Relaxed point defects in SrGeO3 (Pm-3m)

Each is one defect in a periodic cell, named by the atoms that it adds and removes. Nearby atoms may have rearranged, and its site needn't be the most stable one. Unless it was free, the lattice is the bulk crystal's, which may come from another functional.

One Ge vacancy (Ge15O48Sr16, net moment 2 μB), relaxed in r2SCAN:
79
Lattice="7.6058 7.6058 0 7.6058 0 7.6058 -15.2115 -15.2115 -15.2115" pbc="T T T"
Sr -11.53 -11.53 -15.092
Ge -9.511 -9.511 -13.31
O -7.574 -9.425 -13.31
O -6.032 -6.91 -13.31
O -5.703 -9.325 -11.527
Sr -3.925 -3.925 -11.528
O -9.519 -13.304 -11.385
Sr -7.682 -11.415 -11.383
O -9.506 -9.506 -11.399
Sr -3.825 -7.509 -11.42
Sr -7.63 -7.63 -11.274
O -5.698 -5.698 -11.168
Ge -9.503 -13.301 -9.53
O -7.613 -9.518 -9.515
Ge -5.696 -9.503 -9.485
O -1.912 -7.613 -9.5
O -1.902 -3.806 -9.472
Ge -1.923 -1.923 -9.499
O -5.706 -7.649 -9.448
Ge -5.714 -5.714 -9.418
O -3.741 -5.71 -9.341
Sr -7.509 -11.431 -7.595
O -5.698 -9.519 -7.629
Sr -3.809 -7.682 -7.631
O -5.742 -5.742 -7.582
Sr -3.769 -3.769 -7.645
O -1.914 -1.914 -7.602
Sr -0.042 -0.042 -7.603
O -1.72 -5.703 -7.488
O -3.768 -9.45 -5.704
O -1.819 -7.574 -5.704
O 0.696 -6.032 -5.704
O -3.889 -5.734 -5.704
Ge -2.112 -5.726 -5.704
O -1.861 -3.844 -5.704
O 1.867 -3.68 -5.704
Ge -1.892 -1.892 -5.704
O -0.036 -1.884 -5.704
Ge 1.88 -1.916 -5.704
O 1.875 -0.034 -5.704
Ge 1.83 1.83 -5.704
O -1.72 -5.703 -3.921
Sr 0.097 -3.825 -3.814
O -1.914 -1.914 -3.807
O 1.908 -1.913 -3.779
Sr 3.797 -0.076 -3.778
Sr -0.042 -0.042 -3.806
O 1.864 1.864 -3.827
Sr 3.836 3.836 -3.764
O 3.864 1.896 -2.068
O 1.9 -0.043 -1.96
Ge 1.892 1.892 -1.991
O -1.902 -3.806 -1.937
O -0.007 -1.912 -1.894
Ge 1.91 -1.897 -1.924
O 3.799 -1.902 -1.866
O 5.694 -0.007 -1.909
Ge 5.709 1.91 -1.879
Ge 5.683 5.683 -1.91
O -0.043 -5.706 -1.842
O 1.896 -3.741 -1.735
O 1.908 1.908 -0.241
Sr -0.024 -0.024 -0.135
Sr 3.781 0.097 0.011
O 5.693 1.908 -0.024
Sr 7.53 3.797 -0.025
O 5.705 5.705 -0.01
O 1.903 -1.72 0.118
O 3.762 -1.861 1.901
O 5.721 -0.036 1.901
O 3.926 1.867 1.901
Ge 5.69 1.88 1.901
O 7.572 1.875 1.901
O 9.477 3.717 1.901
O 5.761 3.838 1.901
Ge 9.486 5.494 1.901
O 9.502 3.864 5.538
O 7.562 1.9 5.645
O 11.405 5.704 5.669
